Relaxed surfaces of Sc3N2S (P63/mmc)

Miller indices refer to the conventional cell with roughly a = 3.3 Å, c = 17.0 Å. A slab's termination, or an adsorbate's site, needn't be the most stable one. Unless it was free, the lattice is the bulk crystal's, which may come from another functional.

A (10-12) slab (16 N, 8 S and 24 Sc atoms), relaxed in RPBE:
48
Lattice="3.3358 0 0 0 18.0583 0 0 0 28.3437" pbc="T T F"
Sc 1.668 5.449 7.687
S 1.668 3.04 8.417
N 0 6.109 8.755
Sc 0 1.082 9.253
N 1.668 17.874 9.76
Sc 0 4.373 10.204
Sc 1.668 6.982 10.251
Sc 0 16.254 10.353
N 1.668 14.806 10.671
S 1.668 11.418 11.123
Sc 0 13.336 11.059
N 0 7.959 11.402
S 0 2.184 11.513
N 1.668 5.201 11.499
Sc 1.668 0.23 11.977
Sc 1.668 8.952 12.429
N 0 16.899 12.453
Sc 0 6.218 12.821
Sc 1.668 15.321 12.885
Sc 1.668 3.571 13.036
N 0 13.721 13.231
Sc 1.668 12.302 13.62
S 0 10.307 13.983
N 1.668 7.249 14.097
N 0 4.339 14.247
S 1.668 1.282 14.361
Sc 0 17.345 14.723
N 1.668 15.925 15.113
Sc 0 8.017 15.308
Sc 1.668 5.37 15.523
Sc 0 14.326 15.459
Sc 0 2.636 15.915
N 1.668 12.747 15.891
Sc 0 11.358 16.367
N 0 6.387 16.845
S 1.668 9.404 16.83
N 1.668 3.629 16.942
S 0 0.171 17.221
Sc 1.668 16.311 17.284
N 0 14.841 17.672
Sc 1.668 13.393 17.99
Sc 0 4.606 18.092
Sc 1.668 7.215 18.14
N 0 11.772 18.584
Sc 1.668 10.506 19.091
N 1.668 5.479 19.589
S 0 8.548 19.926
Sc 0 6.139 20.656

A (10-12) slab with O added as an adsorbate (32 N, 1 O, 16 S and 48 Sc atoms), relaxed in RPBE with the first 52 atoms held:
97
Lattice="6.6716 0 0 0 18.0583 0 0 0 28.3437" pbc="T T F"
Sc 1.668 5.449 6.437
Sc 5.004 5.449 6.437
S 1.668 3.04 7.167
S 5.004 3.04 7.167
N 0 6.109 7.505
N 3.336 6.109 7.505
Sc 0 1.082 8.003
Sc 3.336 1.082 8.003
N 1.668 17.874 8.51
N 5.004 17.874 8.51
Sc 0 4.373 8.954
Sc 3.336 4.373 8.954
Sc 1.668 6.982 9.001
Sc 5.004 6.982 9.001
Sc 0 16.254 9.103
Sc 3.336 16.254 9.103
N 1.668 14.806 9.421
N 5.004 14.806 9.421
Sc 0 13.336 9.809
Sc 3.336 13.336 9.809
S 1.668 11.418 9.873
S 5.004 11.418 9.873
N 1.668 5.201 10.249
N 5.004 5.201 10.249
N 0 7.959 10.152
N 3.336 7.959 10.152
S 0 2.184 10.263
S 3.336 2.184 10.263
Sc 1.668 0.23 10.727
Sc 5.004 0.23 10.727
Sc 1.668 8.952 11.179
Sc 5.004 8.952 11.179
N 0 16.899 11.203
N 3.336 16.899 11.203
Sc 0 6.218 11.571
Sc 3.336 6.218 11.571
Sc 1.668 15.321 11.635
Sc 5.004 15.321 11.635
Sc 1.668 3.571 11.786
Sc 5.004 3.571 11.786
N 0 13.721 11.981
N 3.336 13.721 11.981
Sc 1.668 12.302 12.37
Sc 5.004 12.302 12.37
S 0 10.307 12.733
S 3.336 10.307 12.733
N 1.668 7.249 12.847
N 5.004 7.249 12.847
N 0 4.339 12.997
N 3.336 4.339 12.997
S 1.668 1.282 13.111
S 5.004 1.282 13.111
Sc 0 17.343 13.471
Sc 3.336 17.343 13.471
N 1.668 15.925 13.862
N 5.004 15.925 13.861
Sc 0.004 8.02 14.047
Sc 3.332 8.02 14.047
Sc 0 14.326 14.203
Sc 3.336 14.326 14.203
Sc 1.668 5.372 14.272
Sc 5.004 5.362 14.255
N 1.668 12.746 14.64
N 5.004 12.745 14.64
Sc -0.001 2.638 14.664
Sc 3.336 2.638 14.664
Sc 0.004 11.362 15.112
Sc 3.332 11.362 15.112
N 0.008 6.397 15.613
N 3.328 6.397 15.613
S 1.668 9.394 15.589
S 5.004 9.42 15.563
N 1.668 3.636 15.69
N 5.004 3.632 15.684
S 0 0.17 15.972
S 3.336 0.17 15.972
Sc 1.668 16.31 16.032
Sc 5.004 16.31 16.032
N -0.001 14.839 16.422
N 3.336 14.839 16.422
Sc 1.668 13.393 16.74
Sc 5.004 13.393 16.738
Sc 5.004 7.227 16.834
Sc 0.008 4.615 16.857
Sc 3.328 4.615 16.857
Sc 1.668 7.19 16.972
N 0.003 11.77 17.331
N 3.333 11.77 17.331
Sc 1.668 10.499 17.84
Sc 5.004 10.499 17.836
N 5.004 5.529 18.144
N 1.668 5.508 18.359
S 3.347 8.549 18.65
S 6.661 8.549 18.65
Sc 3.543 6.134 19.538
Sc 6.464 6.134 19.538
O 5.004 6.072 20.816

A (11-28) slab (32 N, 16 S and 48 Sc atoms), relaxed in r2SCAN:
96
Lattice="5.7191 0 0 0 21.4608 0 0 0 24.9793" pbc="T T F"
S 2.861 0.463 7.669
N 2.146 7.491 7.735
S 2.858 11.193 7.669
N 3.573 18.221 7.735
Sc 2.024 2.73 7.853
Sc 3.695 13.461 7.853
Sc 2.907 5.668 8.133
Sc 3.672 8.597 8.14
Sc 2.812 16.399 8.133
Sc 2.047 19.327 8.14
N 3.745 3.564 8.587
N 1.974 14.294 8.587
N 4.665 6.647 8.905
N 1.055 17.377 8.905
Sc 4.699 1.675 9.049
Sc 1.02 12.405 9.049
S 5.715 10.069 9.064
S 0.005 20.799 9.064
Sc 5.594 4.606 9.334
Sc 0.872 7.569 9.292
Sc 0.125 15.336 9.334
Sc 4.847 18.299 9.292
N 0.923 2.573 9.68
N 4.796 13.303 9.68
N 1.87 5.67 10.112
N 3.849 16.4 10.112
Sc 1.879 0.654 10.25
Sc 3.84 11.384 10.25
S 2.824 9.007 10.485
S 2.895 19.737 10.485
Sc 2.827 3.607 10.637
Sc 2.892 14.337 10.637
Sc 3.764 6.571 10.845
Sc 1.956 17.301 10.845
N 3.81 1.557 11.002
N 1.909 12.287 11.002
N 4.746 4.661 11.405
N 0.973 15.391 11.405
Sc 0.928 10.388 11.541
Sc 4.791 21.118 11.541
S 5.698 7.981 11.789
S 0.021 18.712 11.789
Sc 5.718 2.6 11.871
Sc 0.001 13.33 11.871
Sc 0.93 5.55 12.094
Sc 4.789 16.28 12.094
N 0.97 0.546 12.285
N 4.749 11.276 12.285
N 1.89 3.642 12.695
N 3.829 14.372 12.695
Sc 3.79 9.368 12.886
Sc 1.929 20.098 12.886
Sc 2.861 1.588 13.109
Sc 2.858 12.318 13.109
S 2.839 6.937 13.19
S 2.88 17.667 13.19
Sc 3.788 4.53 13.438
Sc 1.931 15.261 13.438
N 1.887 10.257 13.575
N 3.832 20.988 13.575
N 4.769 2.631 13.977
N 0.95 13.361 13.977
Sc 0.904 8.347 14.134
Sc 4.815 19.077 14.134
Sc 0.033 0.581 14.343
Sc 5.686 11.311 14.343
S 5.684 5.911 14.495
S 0.035 16.641 14.495
Sc 0.981 3.534 14.73
Sc 4.738 14.264 14.73
N 4.729 9.248 14.868
N 0.99 19.979 14.868
N 1.936 1.615 15.299
N 3.783 12.345 15.299
Sc 2.734 10.312 15.645
Sc 2.985 21.042 15.645
Sc 3.732 7.349 15.687
Sc 1.987 18.08 15.687
Sc 3.88 2.513 15.93
S 2.855 4.849 15.915
Sc 1.839 13.243 15.93
S 2.864 15.58 15.915
N 1.805 8.271 16.075
N 3.914 19.001 16.075
N 4.833 0.624 16.392
N 0.886 11.354 16.392
Sc 0.813 6.321 16.839
Sc 0.047 9.25 16.846
Sc 4.906 17.052 16.839
Sc 5.672 19.98 16.846
Sc 0.836 1.457 17.127
Sc 4.883 12.188 17.127
N 5.006 7.427 17.244
N 0.713 18.157 17.244
S 5.718 3.725 17.31
S 0.001 14.455 17.31

A (0001) slab (8 N, 4 S and 12 Sc atoms), relaxed in r2SCAN:
24
Lattice="3.3019 0 0 0 5.7191 0 0 0 31.8151" pbc="T T F"
S 0 0.084 7.554
Sc 1.651 4.855 9.18
Sc 0 1.816 9.284
N 0 3.79 10.314
N 1.651 0.957 10.379
Sc 1.651 2.872 11.659
Sc 0 5.69 11.708
N 0 1.899 13.001
N 1.651 4.756 12.998
Sc 1.651 0.948 14.128
Sc 0 3.799 14.131
S 1.651 2.85 15.911
S 0 5.71 15.904
Sc 1.651 0.939 17.685
Sc 0 3.807 17.687
N 0 1.896 18.817
N 1.651 4.759 18.814
Sc 1.651 2.831 20.107
Sc 0 0.013 20.156
N 0 3.816 21.436
N 1.651 0.93 21.501
Sc 1.651 4.675 22.531
Sc 0 1.995 22.635
S 1.651 2.943 24.261

A (10-16) slab (24 N, 12 S and 36 Sc atoms), relaxed in r2SCAN:
72
Lattice="3.3019 0 0 0 24.0935 0 0 0 26.9455" pbc="T T F"
S 0 8.988 7.311
Sc 0 6.022 7.598
Sc 1.651 10.77 8.01
N 0 4.09 8.311
N 0 12.294 8.268
Sc 1.651 13.753 8.55
N 0 15.534 8.726
Sc 0 1.717 8.793
Sc 1.651 16.919 8.837
S 0 19.089 9.053
N 0 23.738 9.169
S 1.651 6.827 9.404
Sc 0 21.712 9.461
Sc 1.651 4.212 9.572
Sc 0 8.763 9.92
N 1.651 2.06 10.143
N 1.651 10.226 10.141
Sc 0 11.813 10.452
Sc 1.651 23.933 10.584
N 1.651 13.453 10.688
Sc 0 14.936 10.84
N 1.651 21.675 10.833
Sc 1.651 19.538 11.233
S 1.651 16.927 11.308
S 0 4.829 11.544
Sc 0 2.22 11.722
Sc 1.651 6.766 12.063
N 0 8.221 12.177
N 0 0.069 12.26
Sc 1.651 9.807 12.437
Sc 0 21.872 12.564
N 0 11.42 12.713
Sc 1.651 12.887 12.845
N 0 19.618 12.762
Sc 0 17.479 13.274
S 0 14.853 13.364
S 1.651 2.789 13.582
Sc 1.651 0.163 13.671
Sc 0 4.755 14.101
N 1.651 6.222 14.233
N 1.651 22.117 14.183
Sc 1.651 19.863 14.381
Sc 0 7.834 14.509
N 1.651 17.573 14.685
N 1.651 9.42 14.768
Sc 0 10.876 14.882
Sc 1.651 15.421 15.223
S 1.651 12.813 15.402
S 0 0.715 15.638
Sc 0 22.198 15.712
Sc 1.651 2.706 16.106
N 0 20.06 16.112
N 0 4.189 16.257
Sc 0 17.802 16.362
Sc 1.651 5.829 16.494
N 0 7.416 16.805
N 0 15.582 16.803
Sc 1.651 8.879 17.025
Sc 0 13.43 17.373
S 0 10.815 17.541
Sc 1.651 20.023 17.485
N 1.651 17.998 17.776
S 1.651 22.646 17.892
Sc 0 0.723 18.109
N 1.651 2.108 18.22
Sc 1.651 15.925 18.152
Sc 0 3.888 18.395
N 1.651 13.552 18.634
N 1.651 5.348 18.678
Sc 0 6.872 18.936
Sc 1.651 11.62 19.348
S 1.651 8.654 19.634

A (10-14) slab (20 N, 10 S and 30 Sc atoms), relaxed in r2SCAN:
60
Lattice="3.3019 0 0 0 20.4194 0 0 0 26.0481" pbc="T T F"
N 1.651 7.373 7.685
Sc 0 2.742 7.81
S 0 0.258 8.011
S 0 10.853 8.032
Sc 1.651 5.528 8.281
Sc 1.651 18.632 8.274
Sc 0 8.252 8.378
N 0 17.279 8.448
Sc 1.651 12.653 8.522
N 0 14.144 8.554
Sc 1.651 15.605 8.588
N 1.651 3.089 9.091
N 0 5.813 9.791
Sc 1.651 1.148 10.079
S 1.651 8.976 10.48
Sc 0 3.737 10.661
Sc 0 10.946 10.708
N 1.651 12.43 10.703
Sc 0 17.124 10.655
S 1.651 19.113 10.72
Sc 0 14.032 10.789
N 1.651 15.66 10.766
Sc 1.651 6.365 11.1
N 0 1.59 11.488
N 1.651 4.356 12.135
Sc 0 20.06 12.519
S 0 7.303 12.879
Sc 1.651 2.201 13.024
Sc 1.651 9.324 13.042
N 0 10.786 12.976
Sc 1.651 12.41 13.024
Sc 1.651 15.497 13.006
N 0 14.035 13.072
S 0 17.518 13.169
Sc 0 4.761 13.529
N 1.651 0.045 13.914
N 0 2.811 14.561
Sc 1.651 18.456 14.948
S 1.651 5.707 15.328
N 1.651 9.16 15.282
Sc 0 10.789 15.259
N 1.651 12.391 15.345
Sc 0 13.874 15.34
Sc 0 0.664 15.387
Sc 0 7.697 15.394
S 1.651 15.844 15.568
Sc 1.651 3.253 15.969
N 0 19.008 16.257
N 1.651 1.313 16.957
Sc 1.651 9.216 17.46
N 0 10.676 17.494
Sc 1.651 12.168 17.527
N 0 7.541 17.6
Sc 0 16.569 17.67
Sc 1.651 6.189 17.774
Sc 1.651 19.292 17.767
S 0 4.143 18.038
S 0 13.967 18.016
Sc 0 1.659 18.238
N 1.651 17.448 18.363
